Relaxed point defects in C2PN3S2 (P-1)

Each is one defect in a periodic cell, named by the atoms that it adds and removes. Nearby atoms may have rearranged, and its site needn't be the most stable one. Unless it was free, the lattice is the bulk crystal's, which may come from another functional.

P in place of one C atom (C15N24P9S16, charge +1), loosely relaxed in r2SCAN+rVV10:
64
Lattice="-7.2864 -7.7428 -0.0285 -5.6859 1.8054 -9.0576 3.2002 -5.9867 -9.033" pbc="T T T"
N -5.101 -5.046 -16.207
P -3.718 -4.424 -15.555
N -2.682 -5.588 -15.356
N -4.029 -3.465 -14.375
N -9.197 -7.515 -14.334
P -2.743 -6.778 -14.334
C -8.058 -7.249 -13.977
S -8.064 -10.923 -13.615
S -6.605 -7.021 -13.527
C -6.575 -10.892 -13.176
P -4.664 -3.263 -12.963
N -3.421 -6.601 -12.941
N -5.432 -10.828 -12.797
N -4.098 -1.862 -12.41
N -3.173 -10.033 -12.039
P -10.523 -8.518 -11.858
N -4.583 -4.404 -11.89
P -3.681 -5.668 -11.718
C -2.252 -9.507 -11.464
N -2.283 -5.258 -10.967
N -10.276 -4.996 -10.927
C -9.065 -4.958 -10.779
S -1.136 -8.764 -10.685
C -1.115 -5.19 -10.692
S -9.109 -8.442 -10.609
N -4.416 -6.563 -10.552
S -7.549 -4.82 -10.555
C -5.034 -7.556 -10.256
N -12.198 -6.568 -10.321
S 0.379 -5.062 -10.28
C -5.718 0.285 -10.057
S -5.831 -8.804 -9.791
S -6.678 -0.849 -9.67
S -4.075 -3.248 -8.498
S -3.225 -10.862 -8.432
C -4.067 -12.095 -8.017
C -4.786 -4.508 -7.96
S -2.127 -6.854 -7.66
N 2.553 -5.333 -7.747
S -10.064 -6.934 -7.557
N -5.329 -5.539 -7.613
S -8.744 -3.145 -7.488
C -0.605 -6.813 -7.357
S -0.686 -3.058 -7.422
C -8.543 -6.942 -7.288
N -7.345 -7.015 -7.087
C -7.59 -2.515 -6.658
C -6.836 -10.217 -6.59
P -6.109 -6.222 -6.355
N -6.673 -2.088 -6.004
N -5.92 -9.826 -5.896
N -5.133 -7.282 -5.712
N -6.594 -5.102 -5.383
P -5.015 -8.709 -5.188
N -4.416 -1.372 -5.136
S -3.237 -4.741 -4.768
C -3.293 -1.206 -4.733
C -1.729 -4.742 -4.38
S -1.831 -1.057 -4.227
N -0.573 -4.709 -4.068
P -7.057 -5.23 -3.89
N -5.319 -8.825 -3.508
N -6.862 -6.65 -3.217
P -5.862 -7.558 -2.506
